Relaxed surfaces of TiSc7As8 (Fm-3m)

Miller indices refer to the conventional cell with roughly a = 10.8 Å. A slab's termination, or an adsorbate's site, needn't be the most stable one. Unless it was free, the lattice is the bulk crystal's, which may come from another functional.

A (100) slab with H added as an adsorbate (As16HSc14Ti2), relaxed in r2SCAN with the first 16 atoms held:
33
Lattice="7.6804 0 0 0 7.6804 0 0 0 23.1" pbc="T T F"
As 3.84 0 6.124
As 0 3.84 6.124
As 0 0 6.161
Sc 1.916 1.916 6.347
Sc 5.764 1.916 6.347
As 3.84 3.84 6.266
Sc 1.916 5.764 6.347
Sc 5.764 5.764 6.347
Sc 0 0 8.969
Sc 3.84 0 8.969
As 1.958 1.958 8.969
As 5.722 1.958 8.969
Sc 0 3.84 8.969
Ti 3.84 3.84 8.969
As 1.958 5.722 8.969
As 5.722 5.722 8.969
As 3.84 3.84 11.6
As 0 0 11.675
As 3.84 0 11.667
Sc 1.911 1.911 11.718
Sc 5.77 1.911 11.718
As 0 3.84 11.667
Sc 1.911 5.77 11.718
Sc 5.77 5.77 11.718
Sc 3.84 0 14.317
Sc 0 3.84 14.317
Sc 3.84 3.84 14.26
Ti 0 0 14.351
As 1.89 1.89 14.5
As 5.79 1.89 14.5
As 1.89 5.79 14.5
As 5.79 5.79 14.5
H 0 0 16.056

A (100) slab with H added as an adsorbate (As16HSc14Ti2), relaxed in r2SCAN with the first 16 atoms held:
33
Lattice="7.6804 0 0 0 7.6804 0 0 0 23.1" pbc="T T F"
As 1.87 1.87 6.086
As 5.81 1.87 6.086
As 1.87 5.81 6.086
As 5.81 5.81 6.086
Sc 3.84 0 6.292
Sc 0 3.84 6.292
Sc 3.84 3.84 6.324
Ti 0 0 6.409
As 0 0 8.862
As 3.84 0 8.915
Sc 1.92 1.92 8.915
Sc 5.76 1.92 8.915
As 0 3.84 8.915
Sc 1.92 5.76 8.915
Sc 5.76 5.76 8.915
As 3.84 3.84 8.969
Sc 0 0.006 11.643
Sc 3.84 0.003 11.63
As 1.958 1.962 11.598
As 5.722 1.962 11.598
Sc 0 3.827 11.602
Ti 3.84 3.859 11.614
As 1.949 5.724 11.62
As 5.731 5.724 11.62
Sc 1.948 1.929 14.193
Sc 5.733 1.929 14.193
Sc 1.997 5.834 14.236
Sc 5.684 5.834 14.236
As 3.84 3.864 14.391
As 0 0.015 14.467
As 3.84 0.06 14.478
As 0 3.978 14.466
H 0 2.627 15.279
